Relaxed structures: Ti2AlN on BeTe(001)

The contact is strained to fit the semiconductor's face, in one or more orientations, and the learned potential PET-MAD chose the terminations. DFT then relaxed each cell, with the semiconductor's middle held.

A periodic cell with two interfaces (Al30Be56N47Te63Ti90), relaxed in r2SCAN:
286
Lattice="4.0024 8.0047 0 -12.0071 4.0024 0 1.867 1.6453 43.3528" pbc="T T T"
Te -4.002 2.001 0
Te 0 2.001 0
Te -8.005 6.003 0
Te -4.002 6.004 0
Te 0 6.003 0
Te -8.005 10.006 0
Te -4.002 10.006 0
Be -2.001 2.001 1.415
Be -10.006 6.003 1.415
Be -6.003 6.003 1.415
Be -2.001 6.003 1.415
Be 2.001 6.004 1.415
Be -6.003 10.006 1.415
Be -2.001 10.006 1.415
Te -10.006 4.002 2.83
Te -6.003 4.002 2.83
Te -2.001 4.002 2.83
Te 2.001 4.002 2.83
Te -6.003 8.005 2.83
Te -2.001 8.005 2.83
Te 2.001 8.005 2.83
Be -8.005 4.002 4.245
Be -4.002 4.002 4.245
Be 0 4.002 4.245
Be -8.005 8.005 4.245
Be -4.002 8.005 4.245
Be 0 8.005 4.245
Be 4.002 8.005 4.245
Te -3.979 1.99 5.644
Te -3.998 5.998 5.629
Te -4.032 10.028 5.637
Te -0.003 1.989 5.698
Te -8.016 5.991 5.665
Te 0.003 5.999 5.665
Te -8.006 10.025 5.674
Be -2.018 5.922 7.05
Be -5.989 5.985 7.007
Be -2.009 9.99 6.955
Be -9.996 6.019 7.141
Be 2.001 6.028 7.122
Be -6.009 10.107 7.087
Be -2.02 1.97 7.16
Te -5.939 3.937 8.421
Te -5.944 8.022 8.401
Te -2.093 8.022 8.39
Te -1.945 4.013 8.526
Te 1.976 4.018 8.504
Te 2.026 7.972 8.6
Te -10.033 4.029 8.658
Be -7.971 7.898 9.619
Be -7.911 3.95 9.736
Be -0.079 8.096 9.65
Be -3.942 3.962 9.778
Be -4.031 7.953 9.853
Te -7.63 5.976 11.182
Te -3.809 1.942 11.33
Te -4.172 5.925 11.331
Te -7.974 9.602 11.438
Te -3.935 9.928 11.37
Te 0.026 2.85 11.457
Te -0.772 6.549 11.515
Be -9.974 5.672 11.576
Be -7.532 11.94 11.641
N -10.172 4.354 12.423
Ti -1.43 8.62 13.528
Ti -5.789 5.668 13.604
Ti -4.4 8.275 13.627
Ti -6.004 10.751 13.576
Ti -4.138 3.287 13.675
Ti -1.178 3.565 13.748
Ti 1.73 3.795 13.693
Ti -8.744 5.355 13.689
Ti -2.737 5.958 13.67
Ti -7.344 8.027 13.679
Ti 1.518 8.878 13.66
Ti -3.039 10.987 13.72
Ti 0.43 1.138 13.768
Ti 0.203 6.244 13.827
Ti 3.053 6.524 13.756
N -8.58 3.675 14.841
N -5.649 3.988 14.837
N -7.258 6.364 14.845
N -4.317 6.625 14.811
N -8.836 8.779 14.848
N -5.917 9.005 14.777
N -2.981 9.294 14.795
N -0.035 9.598 14.815
N -1.137 1.871 14.869
N -2.729 4.262 14.856
N 0.23 4.506 14.891
N -10.177 6.12 14.904
N -1.355 6.939 14.875
N 1.576 7.223 14.936
N -7.509 11.428 14.887
Ti -2.64 2.568 16.036
Ti -10.092 4.389 16.039
Ti -7.168 4.684 16.008
Ti -4.236 4.965 15.994
Ti -8.756 7.092 16.039
Ti -5.829 7.333 15.998
Ti -2.895 7.633 16.002
Ti 0.038 7.933 16.048
Ti -7.414 9.734 16.024
Ti -4.512 9.99 15.993
Ti -1.56 10.273 15.996
Ti 0.301 2.821 16.071
Ti -1.302 5.226 16.06
Ti 1.658 5.48 16.065
Ti 2.983 8.183 16.065
Al 0.372 1.123 18.301
Al -4.188 3.253 18.274
Al -1.252 3.521 18.293
Al 1.702 3.788 18.298
Al -8.705 5.394 18.282
Al -5.783 5.658 18.272
Al -2.85 5.936 18.279
Al 0.093 6.206 18.292
Al 3.049 6.461 18.29
Al -7.37 8.055 18.278
Al -4.449 8.32 18.265
Al -1.521 8.594 18.278
Al 1.424 8.877 18.295
Al -6.033 10.712 18.278
Al -3.119 10.978 18.265
Ti -2.632 2.553 20.531
Ti 0.305 2.819 20.531
Ti -7.165 4.683 20.525
Ti -4.231 4.952 20.529
Ti -1.294 5.222 20.53
Ti 1.643 5.488 20.532
Ti -8.765 7.085 20.53
Ti -5.832 7.351 20.526
Ti -2.899 7.619 20.525
Ti 0.038 7.888 20.532
Ti 2.975 8.156 20.536
Ti -7.432 9.754 20.531
Ti -4.495 10.019 20.525
Ti -1.564 10.29 20.523
Ti -6.095 12.423 20.529
N -1.113 1.842 21.712
N -5.649 3.973 21.707
N -2.713 4.242 21.71
N 0.222 4.51 21.712
N -10.186 6.109 21.711
N -7.251 6.374 21.708
N -4.316 6.641 21.708
N -1.38 6.91 21.709
N 1.556 7.179 21.715
N -8.85 8.779 21.711
N -5.916 9.043 21.708
N -2.982 9.309 21.706
N -0.046 9.579 21.707
N -7.516 11.447 21.71
N -4.582 11.712 21.71
Ti 0.404 1.13 22.895
Ti -4.133 3.262 22.887
Ti -1.198 3.532 22.892
Ti 1.739 3.799 22.89
Ti -8.671 5.399 22.892
Ti -5.737 5.663 22.889
Ti -2.798 5.931 22.89
Ti 0.138 6.2 22.895
Ti 3.072 6.469 22.892
Ti -7.336 8.067 22.89
Ti -4.401 8.333 22.889
Ti -1.464 8.601 22.883
Ti 1.472 8.87 22.895
Ti -6.002 10.737 22.892
Ti -3.065 11.001 22.885
Al -2.58 2.569 25.144
Al 0.357 2.838 25.15
Al -7.143 4.68 25.133
Al -4.197 4.944 25.124
Al -1.232 5.22 25.132
Al -5.805 7.349 25.124
Al -2.852 7.623 25.118
Al 0.09 7.894 25.134
Al 3.02 8.156 25.147
Al -7.386 9.768 25.148
Al -4.449 10.053 25.128
Al -1.524 10.306 25.136
Al -6.058 12.432 25.147
Al 1.699 5.496 25.152
Al -8.733 7.094 25.156
Ti -2.792 5.89 27.347
Ti -4.411 8.357 27.325
Ti -4.148 3.264 27.401
Ti -1.181 3.539 27.397
Ti -8.684 5.399 27.412
Ti -5.756 5.624 27.352
Ti 0.146 6.204 27.397
Ti 3.072 6.461 27.425
Ti -7.347 8.079 27.399
Ti -1.465 8.598 27.379
Ti 1.463 8.861 27.384
Ti 4.401 9.149 27.407
Ti -5.995 10.748 27.401
Ti -3.075 11.004 27.393
Ti 1.736 3.824 27.451
N -4.315 6.588 28.428
N -7.258 6.359 28.543
N -1.382 6.898 28.527
N -2.982 9.301 28.54
N -5.659 3.964 28.595
N -2.724 4.229 28.571
N 0.22 4.546 28.631
N -10.195 6.143 28.6
N 1.544 7.179 28.569
N -8.845 8.79 28.64
N -5.912 9.052 28.563
N -0.065 9.561 28.57
N 2.879 9.86 28.566
N -7.505 11.455 28.588
N -4.576 11.709 28.605
Ti -5.744 7.302 29.586
Ti -2.979 7.56 29.608
Ti -2.669 2.544 29.676
Ti -1.326 5.255 29.725
Ti -4.494 9.994 29.734
Ti 0.313 2.774 29.833
Ti -7.186 4.698 29.775
Ti -4.246 4.938 29.84
Ti 1.633 5.545 29.797
Ti -8.724 7.093 29.779
Ti 0.017 7.863 29.758
Ti 3.013 8.215 29.758
Ti -7.373 9.753 29.79
Ti -1.597 10.245 29.755
Ti -6.155 12.482 29.763
N 4.305 9.172 30.938
Be -4.345 7.386 31.593
Te -6.891 7.599 31.893
Te -1.842 8.157 31.907
Te -2.2 3.862 32.02
Te 1.728 7.455 32.004
Te -5.819 10.969 32.023
Te -6.011 3.773 32.076
Te 1.707 3.88 32.055
Be 4.075 8.516 32.343
Be -0.231 3.759 33.525
Be -4.104 3.766 33.612
Be -0.101 7.707 33.611
Be -3.987 11.568 33.64
Be -8.42 7.697 33.755
Te 3.889 9.64 34.648
Te -4.159 5.8 34.793
Te -8.178 5.614 34.897
Te -0.186 5.706 34.927
Te -4.073 9.575 34.895
Te -8.167 9.73 34.893
Te -0.102 9.712 34.91
Be 1.921 9.642 36.243
Be -10.184 5.617 36.264
Be 1.904 5.647 36.314
Be -6.092 5.67 36.277
Be -2.234 5.676 36.289
Be -6.122 9.645 36.256
Be -2.163 9.67 36.333
Te -2.123 3.643 37.669
Te 1.844 3.625 37.683
Te -6.136 7.657 37.696
Te -2.133 7.656 37.717
Te 1.873 7.664 37.691
Te -6.157 11.645 37.688
Te -2.125 11.677 37.705
Be -4.137 3.647 39.108
Be -0.134 3.647 39.108
Be -8.139 7.649 39.108
Be -4.137 7.649 39.108
Be -0.134 7.649 39.108
Be 3.868 7.649 39.108
Be -4.137 11.651 39.108
Te -8.139 5.648 40.523
Te -4.137 5.648 40.523
Te -0.134 5.648 40.523
Te -8.139 9.65 40.523
Te -4.137 9.65 40.523
Te -0.134 9.65 40.523
Te 3.868 9.65 40.523
Be -10.14 5.648 41.938
Be -6.138 5.648 41.938
Be -2.135 5.648 41.938
Be 1.867 5.648 41.938
Be -6.138 9.65 41.938
Be -2.135 9.65 41.938
Be 1.867 9.65 41.938

A periodic cell with two interfaces (Al36Be47N50Te54Ti96), relaxed in r2SCAN:
283
Lattice="4.0024 8.0047 0 -8.0047 8.0047 0 -2.0553 -1.2122 49.5869" pbc="T T T"
Te 0 2.001 0
Te -4.002 6.003 0
Te 0 6.003 0
Te -4.002 10.006 0
Te 0 10.006 0
Te -4.002 14.008 0
Be -2.001 2.001 1.415
Be -6.003 6.003 1.415
Be -2.001 6.003 1.415
Be 2.001 6.003 1.415
Be -6.003 10.006 1.415
Be -2.001 10.006 1.415
Te -2.001 4.002 2.83
Te -6.003 8.005 2.83
Te -2.001 8.005 2.83
Te 2.001 8.005 2.83
Te -6.003 12.007 2.83
Te -2.001 12.007 2.83
Be -4.002 4.002 4.245
Be 0 4.002 4.245
Be -8.005 8.005 4.245
Be -4.002 8.005 4.245
Be 0 8.005 4.245
Be -4.002 12.007 4.245
Te -3.963 6.005 5.639
Te -3.978 10.005 5.624
Te -0.061 1.987 5.685
Te 0.035 6.02 5.671
Te -0.02 9.987 5.664
Te -4.01 14.036 5.664
Be -5.968 6.099 7.005
Be -5.985 9.954 6.969
Be -1.964 6.087 7.067
Be 2.016 6.091 7.144
Be -2.005 9.924 7.09
Be -2.104 1.905 7.162
Te -2.002 3.985 8.44
Te -6.019 8.058 8.419
Te -5.933 11.981 8.372
Te -1.993 12.078 8.389
Te -1.863 7.995 8.569
Te 2.047 7.974 8.753
Be -3.964 8.137 9.596
Be 0.109 3.669 9.668
Be -4.046 4.358 9.765
Be -3.961 12.038 9.784
Be 0.972 7.397 10.889
Te -4.531 6.309 11.248
Te -3.638 10.138 11.228
Te -7.176 9.767 11.264
Te -0.27 5.287 11.362
Te -4.288 13.815 11.445
Te 0.045 10.697 11.47
Be -1.559 1.119 11.805
N 1.329 8.017 12.326
N -1.79 7.896 12.497
Ti -6.328 6.904 13.411
Ti -0.314 7.189 13.448
Ti -1.921 9.562 13.43
Ti 1.365 4.336 13.517
Ti -3.173 7.042 13.51
Ti -1.642 4.297 13.597
Ti -4.621 4.401 13.573
Ti 2.655 7.105 13.607
Ti -5.015 9.636 13.553
Ti -3.578 12.318 13.591
Ti 1.107 9.62 13.709
Ti -0.002 1.639 13.757
N -3.416 8.775 14.645
N -5.064 11.415 14.616
N -2.048 11.433 14.649
N -3.09 3.466 14.737
N -0.096 3.464 14.688
N -4.751 6.115 14.683
N -1.723 6.098 14.667
N 1.284 6.092 14.667
N -6.414 8.712 14.684
N -0.408 8.79 14.75
N -3.717 14.072 14.706
N -1.412 0.752 14.877
Ti -6.187 5.212 15.85
Ti -3.187 5.221 15.844
Ti -0.169 5.219 15.819
Ti -4.872 7.87 15.794
Ti -1.86 7.883 15.846
Ti -3.515 10.543 15.804
Ti -6.511 10.566 15.835
Ti -0.542 10.563 15.832
Ti -5.187 13.171 15.81
Ti -1.518 2.578 15.919
Ti -7.824 7.823 15.872
Ti 1.147 7.828 15.906
Al -5.015 9.619 18.045
Al -3.689 12.282 18.049
Al 0.012 1.604 18.067
Al -4.684 4.296 18.058
Al -1.684 4.331 18.069
Al 1.311 4.283 18.055
Al -6.321 6.949 18.061
Al -0.369 6.938 18.068
Al 2.676 6.901 18.068
Al -3.365 6.967 18.053
Al -2.032 9.636 18.052
Al 0.962 9.635 18.074
Ti -1.51 2.538 20.266
Ti -6.184 5.204 20.271
Ti -3.182 5.208 20.272
Ti -0.177 5.204 20.278
Ti -7.846 7.868 20.27
Ti -4.846 7.874 20.274
Ti -1.848 7.874 20.278
Ti 1.159 7.869 20.271
Ti -6.513 10.538 20.27
Ti -3.516 10.542 20.274
Ti -0.517 10.546 20.277
Ti -5.181 13.201 20.277
N -1.398 0.762 21.414
N -3.065 3.431 21.416
N -0.064 3.427 21.417
N -4.736 6.098 21.419
N -1.733 6.098 21.419
N 1.271 6.096 21.42
N -6.402 8.764 21.418
N -3.4 8.768 21.421
N -0.397 8.766 21.413
N -5.067 11.43 21.421
N -2.068 11.436 21.421
N -3.733 14.099 21.419
Ti -2.953 1.655 22.561
Ti 0.048 1.654 22.561
Ti -4.62 4.324 22.564
Ti -1.619 4.324 22.564
Ti 1.383 4.321 22.562
Ti -6.289 6.99 22.563
Ti -3.286 6.991 22.566
Ti -0.284 6.993 22.564
Ti 2.718 6.992 22.561
Ti -4.954 9.658 22.564
Ti -1.949 9.659 22.564
Ti -3.618 12.325 22.565
Al -1.449 2.575 24.775
Al -6.115 5.242 24.777
Al -3.116 5.243 24.777
Al -0.113 5.242 24.777
Al -7.787 7.913 24.776
Al -4.785 7.911 24.777
Al -1.78 7.914 24.776
Al 1.221 7.914 24.776
Al -6.452 10.581 24.776
Al -3.449 10.58 24.776
Al -0.445 10.581 24.777
Al -5.116 13.249 24.776
Ti -2.952 1.657 26.989
Ti -4.618 4.324 26.99
Ti -1.617 4.323 26.99
Ti -6.286 6.99 26.987
Ti -3.286 6.993 26.987
Ti -0.284 6.994 26.988
Ti -7.955 9.662 26.992
Ti -4.952 9.661 26.99
Ti -1.95 9.662 26.988
Ti -6.62 12.327 26.99
Ti -3.619 12.328 26.99
Ti -5.285 14.996 26.989
N -1.397 0.761 28.135
N -3.065 3.431 28.137
N -0.062 3.429 28.136
N -7.735 6.097 28.131
N -4.733 6.101 28.133
N -1.732 6.101 28.133
N 1.272 6.098 28.133
N -6.4 8.764 28.132
N -3.399 8.768 28.133
N -0.397 8.769 28.133
N -5.065 11.435 28.136
N -2.064 11.436 28.136
Ti -1.51 2.536 29.283
Ti -6.182 5.21 29.281
Ti -3.181 5.21 29.278
Ti -0.177 5.207 29.278
Ti -7.846 7.868 29.279
Ti -4.846 7.872 29.28
Ti -1.846 7.876 29.277
Ti 1.158 7.871 29.276
Ti -6.51 10.538 29.281
Ti -3.511 10.543 29.282
Ti -0.508 10.543 29.282
Ti -5.179 13.21 29.282
Al -3.026 1.597 31.484
Al -4.699 4.312 31.496
Al -1.692 4.3 31.481
Al -6.348 6.958 31.51
Al -3.352 6.971 31.497
Al -0.359 6.968 31.485
Al -8.003 9.587 31.484
Al -4.995 9.607 31.492
Al -2.018 9.621 31.49
Al -6.674 12.292 31.485
Al -3.675 12.306 31.499
Al -5.355 14.961 31.5
Ti -1.512 2.503 33.662
Ti -4.523 2.555 33.686
Ti -3.187 5.233 33.715
Ti -0.179 5.247 33.677
Ti -7.857 7.854 33.748
Ti -4.841 7.863 33.746
Ti -1.855 7.888 33.729
Ti 1.129 7.864 33.73
Ti -6.519 10.507 33.684
Ti -3.517 10.562 33.702
Ti -5.178 13.227 33.72
Ti -6.182 5.224 33.756
N -0.057 3.363 34.743
N -1.408 0.766 34.849
N -3.043 3.443 34.796
N -5.087 11.425 34.835
N -2.066 11.477 34.849
N -7.74 6.09 34.942
N -4.715 6.099 34.94
N -1.714 6.103 34.869
N 1.264 6.087 34.878
N -6.398 8.759 34.869
N -3.395 8.794 34.885
N -0.404 8.78 34.886
Ti -1.525 4.255 35.837
Ti -2.938 1.713 35.939
Ti -1.944 9.759 35.921
Ti -6.665 12.262 35.863
Ti -4.55 4.301 35.994
Ti -9.319 6.993 36.008
Ti -6.253 6.984 36.047
Ti -3.198 6.993 36.024
Ti -4.949 9.67 35.968
Ti -3.656 12.311 36.005
Ti -0.279 7.011 36.055
Ti -7.962 9.622 36.053
Te -2.548 5.007 38.06
Te -5.722 13.053 38.106
Te -1.948 0.734 38.24
Te -6.118 4.97 38.221
Te -2.003 8.599 38.297
Te -6.113 8.783 38.276
Be -4.067 8.753 39.703
Be -4.192 4.814 39.796
Be -0.011 8.702 39.794
Be -4.02 12.821 39.795
Be -8.025 8.837 39.85
Te -0.062 2.873 41.024
Te -0.02 6.707 41.05
Te -4.054 2.777 41.066
Te -4.061 10.772 41.072
Te -8.051 6.797 41.16
Te -4.076 6.804 41.15
Be -1.98 2.779 42.493
Be -1.966 6.797 42.498
Be 1.882 6.803 42.532
Be -6.141 10.786 42.486
Be -2.051 10.775 42.511
Be -6.064 6.805 42.577
Te -2.058 0.797 43.934
Te -6.056 4.775 43.926
Te -2.052 4.789 43.913
Te -6.057 8.809 43.94
Te -2.055 8.79 43.923
Te -6.058 12.787 43.921
Be -4.057 4.791 45.342
Be -0.054 4.791 45.342
Be -8.059 8.794 45.342
Be -4.057 8.794 45.342
Be -0.054 8.794 45.342
Be -4.057 12.796 45.342
Te -4.057 2.79 46.757
Te -0.054 2.79 46.757
Te -8.059 6.793 46.757
Te -4.057 6.793 46.757
Te -0.054 6.793 46.757
Te -4.057 10.795 46.757
Be -2.055 2.79 48.172
Be -6.058 6.793 48.172
Be -2.055 6.793 48.172
Be 1.947 6.793 48.172
Be -6.058 10.795 48.172
Be -2.055 10.795 48.172
